Relaxed crystal structures

MgInO(BO3) (Pnma), relaxed in r2SCAN:
{"group": "Pnma", "cell": {"a": 9.53, "b": 3.277, "c": 9.536}, "sites": [["Mg", "4c", 0.0944, 0.25, 0.1898], ["In", "4c", 0.1226, 0.25, 0.577], ["B", "4c", 0.1658, 0.25, 0.8772], ["O", "4c", 0.0254, 0.25, 0.8614], ["O", "4c", 0.2546, 0.25, 0.7602], ["O", "4c", 0.2258, 0.25, 0.012], ["O", "4c", 0.0121, 0.25, 0.3811]]}

YMgGaO4 (Pnma), relaxed in r2SCAN:
{"group": "Pnma", "cell": {"a": 9.077, "b": 3.062, "c": 10.651}, "sites": [["Y", "4c", 0.2511, 0.25, 0.1552], ["Mg", "4c", 0.0721, 0.25, 0.3916], ["Ga", "4c", 0.0767, 0.25, 0.8899], ["O", "4c", 0.0897, 0.25, 0.5799], ["O", "4c", 0.2781, 0.25, 0.8249], ["O", "4c", 0.3803, 0.25, 0.5267], ["O", "4c", 0.4842, 0.25, 0.2888]]}

MgBeHfO4 (Pnma), relaxed in r2SCAN:
{"group": "Pnma", "cell": {"a": 9.706, "b": 3.236, "c": 9.508}, "sites": [["Mg", "4c", 0.0984, 0.25, 0.1902], ["Hf", "4c", 0.1139, 0.25, 0.6084], ["Be", "4c", 0.1897, 0.25, 0.8793], ["O", "4c", 0.0394, 0.25, 0.8289], ["O", "4c", 0.2771, 0.25, 0.7455], ["O", "4c", 0.2526, 0.25, 0.0274], ["O", "4c", 0.0199, 0.25, 0.3938]]}

MgScBO4 (Pnma), relaxed in r2SCAN:
{"group": "Pnma", "cell": {"a": 10.069, "b": 5.941, "c": 4.506}, "sites": [["Sc", "4c", 0.2218, 0.25, 0.4872], ["Mg", "4a", 0, 0, 0], ["B", "4c", 0.4095, 0.25, 0.9203], ["O", "4c", 0.0456, 0.25, 0.7168], ["O", "4c", 0.4082, 0.25, 0.238], ["O", "8d", 0.1613, 0.5493, 0.2811]]}

MgAlO(BO3) (Pmc21), relaxed in r2SCAN:
{"group": "Pmc2_1", "cell": {"a": 2.988, "b": 9.135, "c": 9.023}, "sites": [["Mg", "2a", 0, 0.9503, 0.105], ["Mg", "2a", 0, 0.3187, 0.1069], ["B", "2a", 0, 0.6274, 0.1593], ["O", "2a", 0, 0.611, 0.007], ["O", "2a", 0, 0.4992, 0.2437], ["O", "2a", 0, 0.7588, 0.2303], ["O", "2a", 0, 0.134, -0.0097], ["Al", "2b", 0.5, 0.5526, 0.8862], ["Al", "2b", 0.5, 0.1807, 0.879], ["B", "2b", 0.5, 0.8676, 0.8424], ["O", "2b", 0.5, 0.87, 0.989], ["O", "2b", 0.5, -0.0013, 0.7617], ["O", "2b", 0.5, 0.7319, 0.7683], ["O", "2b", 0.5, 0.3694, 0.9621]]}
